Relaxed structures: amorphous Ca70Ti20W10

A learned potential made each cell by melting and quenching, and DFT then relaxed it at 0 K.

A cell of the glass, with its volume free (Ca70Ti20W10), relaxed in r2SCAN:
100
Lattice="15.238 0 0 0 15.238 0 0 0 15.238" pbc="T T T"
W 0.335 11.095 0.318
W 1.119 0.495 0.743
Ca 8.198 1.758 0.742
Ca 13.367 5.15 0.905
Ca 6.872 8.662 0.931
Ca 2.511 9.156 0.917
W 3.447 14.83 1.617
Ti 2.82 2.367 1.695
Ti 1.514 13.043 1.8
W 5.302 1.206 2.001
Ti 14.038 11.893 2.032
Ca 14.164 8.678 2.087
Ca 5.572 4.43 2.184
Ti 14.371 14.99 2.166
Ti 15.22 2.317 2.276
Ca 9.615 5.34 2.339
Ca 10.463 10.247 2.297
Ca 4.652 11.665 2.341
Ca 8.046 13.444 2.301
Ca 11.711 2.03 2.363
Ca 1.597 5.609 2.372
Ti 1.142 10.85 3.399
Ti 1.733 0.245 3.558
Ca 11.743 13.543 3.605
Ca 4.283 8.062 3.805
Ti 5.146 14.546 3.793
W 15.106 13.247 3.996
Ti 4.01 1.773 4.119
W 1.561 2.941 4.052
W 2.726 12.925 4.387
Ca 7.321 2.142 4.668
Ca 13.848 4.344 4.722
Ca 11.696 7.733 4.749
Ca 7.448 10.371 4.672
Ti 13.838 10.911 4.693
Ti 14.625 0.952 4.838
Ca 7.372 6.605 5.075
Ca 3.936 4.701 5.274
Ca 0.708 8.096 5.492
Ti 3.266 10.591 5.478
Ti 5.135 12.61 5.525
Ca 11.445 1.142 5.8
Ca 8.386 13.915 5.838
Ca 10.844 11.21 6.138
W 1.163 14.395 6.054
W 3.819 15.029 6.052
Ti 1.811 1.719 6.187
Ti 0.752 11.622 6.158
Ti 13.852 13.517 6.237
Ca 10.265 4.623 6.427
Ca 1.067 4.623 7.329
Ti 3.045 12.614 7.261
Ti 14.901 0.484 7.776
Ca 4.725 2.401 7.859
Ca 4.016 7.165 7.929
Ca 9.415 8.194 7.937
Ca 5.728 10.325 8.068
Ca 13.236 6.998 8.172
W 0.584 13.235 8.326
Ca 5.955 14.039 8.401
Ti 2.391 15.194 8.362
Ca 13.096 3.156 8.518
Ca 7.089 5.134 8.531
Ca 13.496 10.981 8.528
Ca 11.731 14.315 8.547
Ca 8.784 1.605 8.572
Ca 1.725 9.919 8.732
Ca 9.079 11.642 9.539
Ca 1.345 2.542 10.342
Ca 10.241 5.307 10.509
Ca 1.036 6.635 10.503
Ca 2.862 12.888 10.604
Ca 14.846 14.634 11.027
Ca 4.938 0.73 11.112
Ca 4.407 4.854 11.199
Ca 11.776 8.848 11.238
Ca 11.551 1.457 11.368
Ca 7.481 8.091 11.361
Ca 7.709 2.921 11.812
Ca 6.006 11.834 11.789
Ca 11.895 12.717 11.812
Ca 3.669 8.934 11.952
Ca 8.554 14.584 11.995
Ca 13.5 4.883 12.061
Ca 0.132 11.001 12.145
Ca 2.368 0.187 13.404
Ca 0.007 7.796 13.939
Ca 8.967 11.074 13.872
Ca 10.687 3.588 14.151
Ca 1.318 3.833 14.154
Ca 7.528 5.54 14.194
Ca 13.895 1.436 14.341
Ca 2.948 12.124 14.293
Ca 4.905 2.587 14.417
Ca 10.722 7.463 14.533
Ca 3.95 6.314 14.638
Ca 12.679 10.699 14.611
Ca 5.865 14.326 14.76
Ti 14.963 13.442 14.895
Ca 11.198 14.244 15.151

A cell of the glass, with its volume free (Ca70Ti20W10), relaxed in r2SCAN:
100
Lattice="15.1837 0 0 0 15.1837 0 0 0 15.1837" pbc="T T T"
Ca 3.311 5.713 0
Ca 10.734 6.64 0.042
Ca 2.014 9.199 0.084
Ca 13.797 1.925 0.369
Ca 13.539 13.268 0.477
Ca 8.015 8.999 0.758
Ca 10.483 3.218 1.317
Ca 13.821 9.166 1.478
Ca 5.508 11.644 1.646
Ca 7.366 14.954 1.609
Ca 5.462 2.862 1.725
Ca 7.75 5.592 2.244
Ca 1.166 12.201 2.22
Ca 1.52 3.508 2.452
Ca 4.916 8.056 2.569
Ca 9.077 11.796 2.742
Ca 10.853 15.057 2.657
Ca 13.153 5.288 2.93
Ca 1.254 7.173 3.254
Ca 3.877 14.625 3.253
W 8.348 2.174 3.43
Ca 14.796 0.469 3.554
Ca 10.991 8.844 3.689
Ca 12.766 12.204 3.926
Ti 7.727 8.474 4.146
Ca 3.524 10.887 4.539
Ti 6.284 1.528 4.636
Ca 4.224 5.038 4.583
W 6.591 10.693 4.638
Ca 11.374 2.549 4.839
W 7.29 4.027 4.799
Ti 7.113 13.383 4.863
W 8.883 0.317 5.146
Ca 9.894 5.776 5.189
Ca 0.035 9.977 5.415
W 6.829 6.406 5.678
Ti 8.832 10.865 5.826
Ti 9.991 13.279 5.783
Ca 3.039 1.76 5.941
Ti 5.389 8.548 5.868
Ca 15.029 3.69 5.995
Ca 13.389 6.919 6.227
Ca 0.97 13.523 6.166
W 8.626 2.522 6.397
Ca 12.53 14.833 6.776
Ti 6.774 0.479 6.921
Ca 2.117 7.111 6.89
Ti 8.008 8.477 6.898
Ti 5.965 3.383 7.007
Ca 4.51 13.593 7.006
Ca 11.843 10.547 7.091
Ti 6.368 10.827 7.183
Ti 7.851 13.155 7.502
Ti 8.106 4.951 7.618
Ti 5.36 6.184 7.788
Ca 3.033 10.318 8.018
Ti 9.384 0.218 8.067
W 10.377 12.915 8.333
Ca 11.096 3.192 8.414
Ti 8.708 10.697 8.619
W 7.785 2.388 8.812
Ca 10.582 7.483 8.764
Ti 6.052 8.947 8.786
Ca 0.162 1.263 8.929
Ca 2.606 4.449 9.078
W 7.397 6.898 9.114
Ca 14.624 8.803 9.267
Ca 14.581 12.45 9.304
Ca 4.509 1.657 9.382
Ca 14.003 5.066 9.637
Ti 6.959 15.055 9.557
Ti 6.262 4.515 9.807
Ti 8.856 13.372 10.172
Ca 5.881 11.83 10.405
Ca 2.717 13.982 10.43
Ca 11.92 15.01 10.416
Ca 4.672 7.1 10.924
Ca 11.285 11.253 10.932
Ti 8.899 0.999 11.113
Ca 9.102 4.85 11.05
W 6.986 2.396 11.19
Ca 2.449 10.34 11.379
Ca 8.389 8.804 11.635
Ca 1.223 6.928 12.026
Ca 12.395 7.526 12.136
Ca 0.749 3.072 12.382
Ca 11.977 3.206 12.607
Ca 4.441 3.339 12.628
Ca 14.929 14.591 12.592
Ca 5.901 15.092 12.734
Ca 14.516 10.663 13.042
Ca 7.944 12.249 13.579
Ca 6.902 5.955 13.727
Ca 5.202 9.45 13.663
Ca 10.643 14.829 13.922
Ca 8.124 2.535 14.103
Ca 3.059 12.676 14.099
Ca 11.076 10.602 14.73
Ca 14.558 5.735 14.881
Ca 2.376 0.888 15.165

A cell of the glass, with its volume free (Ca70Ti20W10), relaxed in r2SCAN:
100
Lattice="15.2573 0 0 0 15.2573 0 0 0 15.2573" pbc="T T T"
W 10.716 1.022 0.156
Ca 14.789 4.726 0.359
Ti 7.377 13.136 0.385
W 10.437 9.382 0.458
Ca 9.72 6.316 0.906
Ca 13.218 8.114 0.937
W 8.269 0.48 1.095
Ca 0.216 1.149 1.079
Ti 6.576 2.456 1.149
Ti 11.596 11.408 1.178
Ca 2.875 13.921 1.237
W 10.079 13.631 1.298
Ca 1.699 8.854 1.372
Ca 14.753 12.427 1.356
Ti 8.758 11.022 1.535
Ti 5.823 15.049 1.619
Ti 12.6 15.064 1.725
W 12.157 2.366 1.779
Ca 5.273 11.21 1.807
Ti 9.349 2.97 1.895
Ca 3.321 5.39 1.937
Ca 6.998 8.087 2.377
Ti 10.277 0.635 3.015
Ti 8.177 13.783 3.003
Ca 12.111 5.188 3.396
Ti 7.494 1.253 3.464
Ca 10.618 9.094 3.521
Ca 3.831 1.785 3.606
Ca 0.407 3.412 3.775
Ca 6.534 4.518 3.841
Ca 14.065 10.193 4.018
Ca 11.537 12.921 4.132
Ca 0.388 6.876 4.161
Ca 2.321 11.144 4.277
Ca 0.609 14.544 4.518
Ca 12.908 1.562 4.591
Ca 5.26 13.749 4.723
Ca 7.554 10.8 4.987
Ca 4.491 7.99 5.114
Ca 9.633 3.06 5.412
Ca 8.9 6.745 5.747
Ca 9.007 14.791 6.109
Ca 3.085 4.819 6.408
Ca 12.662 7.845 6.447
Ca 6.054 1.776 6.944
Ca 0.581 2.077 7.223
Ca 14.877 11.938 7.201
Ca 12.756 4.336 7.292
Ca 1.053 8.489 7.3
Ca 12.574 14.943 7.409
Ca 10.693 10.977 7.482
Ca 3.884 10.841 7.574
Ca 3.253 14.442 7.799
Ca 7.034 8.902 8.243
Ca 6.966 12.64 8.196
Ca 6.409 5.209 8.609
Ca 10.217 6.801 9.317
Ca 9.378 2.765 9.382
Ca 0.434 5.397 9.548
Ca 3.308 2.711 9.821
Ca 9.801 14.295 9.838
Ca 0.393 14.891 9.849
Ca 3.563 7.693 9.97
Ca 13.424 8.827 9.972
Ca 12.931 2.016 10.297
Ca 12.883 12.643 10.412
Ca 6.221 0.031 10.473
Ca 1.295 11.137 10.45
Ca 9.139 10.657 11.151
Ca 5.149 11.227 11.312
Ca 6.915 7.665 11.84
Ti 8.979 1.022 12.229
Ca 6.174 3.159 12.181
Ca 12.947 5.145 12.178
Ca 3.256 14.715 12.348
W 11.656 0.121 12.475
Ca 0.628 2.558 12.528
Ca 9.253 5.016 12.451
W 10.695 13.087 12.494
W 10.992 2.538 12.838
Ti 7.586 13.11 12.772
Ca 0.487 7.931 12.89
Ca 3.136 5.388 13.032
Ca 10.978 8.117 13.011
Ca 14.801 14.204 13.301
Ca 13.086 10.814 13.536
Ca 2.109 11.366 13.946
Ti 6.58 0.196 14.126
W 9.27 14.562 14.066
W 6.958 11.003 14.157
Ti 5.199 12.875 14.208
Ti 13.002 1.517 14.348
Ti 9.694 11.573 14.3
Ti 8.644 2.561 14.43
Ca 4.668 8.758 14.358
Ti 8.236 9.019 14.706
Ti 11.979 13.738 14.664
Ca 3.718 2.134 14.987
Ti 11.338 3.753 15.045
Ca 6.474 5.384 15.053

A cell of the glass, with its volume free (Ca70Ti20W10), relaxed in r2SCAN:
100
Lattice="15.1243 0 0 0 15.1243 0 0 0 15.1243" pbc="T T T"
Ca 12.032 7.339 0.485
Ca 12.243 0.927 0.871
Ca 6.234 11.117 0.859
Ca 5.223 1.993 0.957
W 2.521 7.879 1.03
Ti 3.027 10.21 1.689
Ca 5.579 7.758 1.881
Ca 15.046 9.526 1.853
Ca 0.226 6.081 2.099
Ca 14.613 13.613 2.057
Ca 8.953 1.955 2.226
Ca 3.247 13.633 2.296
Ca 0.712 2.126 2.438
Ca 3.381 4.97 2.44
Ca 9.327 6.369 2.926
Ca 12.445 4.204 2.993
Ca 6.849 13.99 2.965
Ca 9.655 10.18 3.078
Ti 2.63 8.247 3.366
Ca 10.723 13.881 3.744
Ca 6.759 4.19 4.125
Ca 5.089 10.682 4.381
Ca 12.96 11.254 4.477
Ca 4.021 1.589 4.628
Ca 12.536 7.618 4.57
Ca 1.445 11.096 4.677
Ca 12.987 1.173 4.94
Ca 0.902 14.582 5.289
Ca 4.383 6.325 5.613
Ca 10.059 3.48 5.683
Ca 0.677 6.86 5.684
Ca 7.553 8.356 5.661
Ca 0.604 3.296 5.862
Ca 7.538 0.701 5.987
Ca 8.559 11.955 6.096
W 10.165 6.759 6.297
W 13.397 13.473 6.638
W 10.71 9.301 6.689
Ti 12.945 4.862 6.989
Ca 4.661 13.359 7.066
Ti 7.947 5.587 7.252
Ti 11.742 11.795 7.308
Ca 3.114 9.334 7.429
Ca 10.871 14.971 7.373
Ca 14.233 9.663 7.539
W 14.235 0.481 7.716
Ca 5.588 3.251 7.764
W 12.135 7.152 7.94
Ca 0.87 12.737 8.178
Ca 2.243 1.145 8.297
Ti 10.256 5.119 8.386
Ti 9.125 7.857 8.517
Ca 2.539 4.959 8.628
Ti 14.725 6.369 8.645
W 9.768 10.608 8.653
Ti 12.416 2.303 8.779
Ca 6.716 10.316 8.822
Ti 14.769 3.554 9.022
Ca 5.597 6.959 8.973
Ca 8.688 2.422 9.296
Ti 11.71 9.344 9.534
Ca 8.389 13.584 9.467
Ti 12.551 4.92 9.669
Ca 12.987 13.592 9.703
W 14.532 1.18 10.075
Ti 8.369 5.714 10.18
Ca 5.268 0.249 10.472
Ti 10.82 6.884 10.49
W 13.574 7.481 10.646
Ca 2.021 7.752 10.72
Ca 3.699 11.416 10.672
Ti 9.345 9.14 10.977
W 14.854 5.327 11.137
Ca 1.664 14.264 11.284
Ti 13.254 3.104 11.412
Ca 14.627 10.624 11.352
Ca 1.779 2.898 11.508
Ca 5.668 4.04 11.483
Ti 10.373 4.275 11.452
Ca 10.946 0.79 11.639
Ca 10.806 11.832 11.709
Ca 6.537 7.809 12.228
Ti 11.83 8.581 12.319
Ca 7.171 11.657 12.31
Ti 12.435 5.744 12.408
Ti 9.748 6.629 12.794
Ca 13.888 14.722 13.13
Ca 7.82 1.532 13.275
Ca 0.034 7.8 13.697
Ca 3.745 9.371 13.797
Ca 3.08 5.556 13.996
Ca 4.863 13.857 13.976
Ca 14.573 3.848 14.338
Ca 1.362 11.983 14.358
Ca 9.097 9.278 14.545
Ca 1.948 0.875 14.588
Ca 10.741 3.909 14.611
Ca 7.246 5.115 14.89
Ca 12.388 11.356 15.087
Ca 9.257 13.579 15.067

A cell of the glass, with its volume free (Ca70Ti20W10), relaxed in r2SCAN:
100
Lattice="15.2049 0 0 0 15.2049 0 0 0 15.2049" pbc="T T T"
Ti 11.121 12.464 0.038
W 8.619 12.358 0.076
W 13.634 12.446 0.051
Ca 3.433 3.284 0.493
Ti 7.864 1.727 0.625
Ca 15.124 1.997 0.569
Ca 13.735 9.313 0.575
Ca 1.058 5.973 0.926
Ca 4.734 12.605 1.092
W 14.991 14.204 1.131
Ti 12.406 14.85 1.095
Ca 3.632 8.834 1.288
Ti 5.51 0.724 1.556
Ca 6.308 4.474 1.698
Ca 10.454 9.963 1.87
W 7.728 14.579 2.039
W 10.069 13.38 2.226
Ti 10.056 1.103 2.289
Ca 9.696 4.386 2.531
Ti 12.79 12.493 2.557
Ca 2.232 0.353 2.81
Ca 12.747 2.58 2.815
Ca 12.685 6.704 3.137
Ca 7.5 7.741 3.123
Ca 7.557 11.498 3.127
Ca 0.918 12.021 3.067
Ti 14.302 14.755 3.432
Ti 7.745 1.71 3.469
Ca 1.034 8.196 3.907
W 11.744 14.804 3.894
Ca 0.679 4.049 3.976
Ca 4.156 6.185 4.243
Ti 8.902 14.588 4.357
Ti 10.763 12.048 4.594
Ca 5.433 14.215 4.648
Ca 4.284 10.412 4.735
Ca 4.609 2.589 4.77
Ca 13.267 10 4.902
Ti 10.233 1.605 4.965
Ti 13.19 13.014 5.355
Ca 7.905 4.692 5.684
Ca 10.264 8.693 5.808
Ca 11.782 4.505 5.92
Ca 13.69 1.264 6.24
Ti 10.84 14.233 6.407
Ca 1.819 14.775 6.453
Ca 1.011 11.126 6.714
Ca 7.738 1.18 6.819
Ca 8.186 12.224 6.835
Ca 6.715 8.361 6.94
Ca 14.523 6.877 7.006
W 11.433 11.843 6.974
Ca 2.927 7.824 7.208
Ca 1.956 3.747 7.261
Ca 13.929 13.441 8.424
Ca 4.676 0.943 8.546
Ca 5.341 5.017 8.509
Ca 10.874 1.774 8.62
Ca 12.993 9.843 8.635
Ca 4.578 12.001 8.58
Ca 10.208 6.075 8.761
Ca 13.823 4.112 9.313
Ca 9.409 9.89 9.311
Ca 1.269 9.61 10.027
Ca 8.015 14.515 9.999
Ca 1.448 1.51 10.095
Ca 11.015 13.023 10.187
Ca 7.874 3.003 10.278
Ca 1.998 5.885 10.326
Ca 4.99 8.502 10.262
Ca 1.614 13.217 10.896
Ca 13.344 0.749 11.184
Ca 8.091 7.161 11.606
Ca 12.896 7.367 11.63
Ca 7.212 11.491 11.886
Ca 4.388 2.975 11.955
Ca 11.092 3.983 12.026
Ca 5.044 14.482 11.988
Ca 13.767 11.445 12.243
Ti 10.284 0.836 12.418
Ca 0.323 3.865 12.811
Ca 3.89 10.67 12.846
Ti 7.837 0.879 13.097
Ca 10.41 10.276 13.096
W 9.286 13.502 13.082
Ca 1.058 8.126 13.282
W 11.829 14.06 13.298
Ca 4.497 6.49 13.584
Ca 7.533 4.116 13.664
Ti 14.386 14.474 13.844
Ti 12.317 1.379 14.127
Ca 2.646 0.036 14.294
W 5.705 1.467 14.397
Ca 1.284 11.818 14.718
Ti 6.946 14.271 14.751
Ti 10.276 2.559 14.907
Ca 7.013 9.381 14.865
Ca 9.849 6.816 14.971
Ca 12.871 4.938 15.077
Ti 9.762 15.021 15.089

A cell of the glass, with its volume free (Ca70Ti20W10), relaxed in r2SCAN:
100
Lattice="15.2195 0 0 0 15.2195 0 0 0 15.2195" pbc="T T T"
Ca 1.887 10.539 0.08
Ca 8.865 0.227 0.286
Ca 5.357 9.213 0.558
Ca 12.028 1.776 0.653
Ca 10.171 11.837 0.695
Ca 5.678 2.17 0.779
Ca 14.733 7.743 1.011
Ca 13.587 11.375 0.974
Ca 14.659 14.738 1.101
Ca 6.179 13.167 1.21
Ca 7.237 6.052 1.463
Ca 3.388 5.499 1.62
Ca 11.711 4.906 2.205
W 11.895 14.019 2.299
Ca 1.817 2.113 2.398
Ca 11.219 8.479 2.362
Ti 8.771 3.318 2.835
Ca 8.214 10.373 3.242
Ti 9.464 13.75 3.177
Ca 1.316 12.476 3.255
Ti 10.238 1.298 3.378
Ca 2.201 8.534 3.377
Ti 7.477 0.862 3.505
Ti 11.669 11.925 3.764
Ca 4.528 11.279 3.903
Ca 13.569 1.747 4.036
Ca 0.185 5.279 3.972
Ca 3.998 15.052 4.114
Ca 5.532 3.617 4.168
Ca 5.733 7.78 4.302
Ti 13.831 13.587 4.385
W 10.765 3.524 4.77
Ca 8.836 6.026 4.82
Ti 7.107 13.342 4.836
Ti 11.546 14.621 4.791
Ca 14.23 9.813 4.853
Ti 8.445 2.591 5.404
W 8.902 15.162 5.504
Ca 12.352 6.499 5.639
W 9.611 12.505 5.587
Ti 0.728 14.994 5.813
Ca 3.402 6.02 6.179
W 10.894 1.52 6.301
Ca 10.468 9.501 6.264
Ti 6.315 0.486 6.357
Ca 2.18 2.685 6.396
W 12.07 12.532 6.426
Ti 2.187 12.728 6.448
Ca 7.007 10.605 6.689
Ti 5.035 13.343 6.686
Ti 14.759 12.498 6.784
Ti 13.379 15.044 6.824
Ca 3.043 9.721 7.008
Ca 13.457 3.502 7.052
W 7.645 13.613 7.531
W 10.611 14.434 7.565
Ti 3.294 15.115 7.733
Ca 6.087 3.413 7.85
Ca 9.832 4.231 7.906
Ca 0.327 6.967 7.963
Ti 8.467 0.858 8.102
Ca 6.804 7.188 8.174
Ti 9.823 12.077 8.187
W 0.864 14.2 8.285
Ca 13.414 10.069 8.738
W 1.113 11.83 8.834
Ti 3.478 12.576 8.789
Ti 5.79 14.828 8.963
Ca 0.263 1.721 9.307
Ca 11.604 1.428 9.549
Ca 13.138 13.427 9.623
Ca 12.251 6.492 9.802
Ca 6.434 11.696 9.873
Ca 3.572 5.968 9.997
Ca 9.413 9.333 10.11
Ca 3.882 2.269 10.225
Ca 2.561 9.623 10.506
Ca 9.112 14.078 10.611
Ca 2.499 14.414 11.04
Ca 8.003 2.422 11.152
Ca 0.2 4.778 11.385
Ca 8.906 5.934 11.396
Ca 5.98 8.458 11.915
Ca 14.77 8.449 12.087
Ca 11.978 3.362 12.347
Ca 0.105 12.172 12.338
Ca 11.724 10.486 12.616
Ca 5.856 15.14 12.722
Ca 14.851 0.947 12.845
Ca 4.268 11.745 12.883
Ca 5.736 4.914 13.207
Ca 7.958 11.756 13.238
Ca 11.804 14.145 13.521
Ca 2.591 7.087 13.645
Ca 2.734 2.807 13.683
Ca 12.04 6.653 13.877
Ca 8.88 8.375 14.401
Ca 9.156 3.895 14.626
Ca 2.824 14.414 15.125
Ca 14.885 4.196 15.211
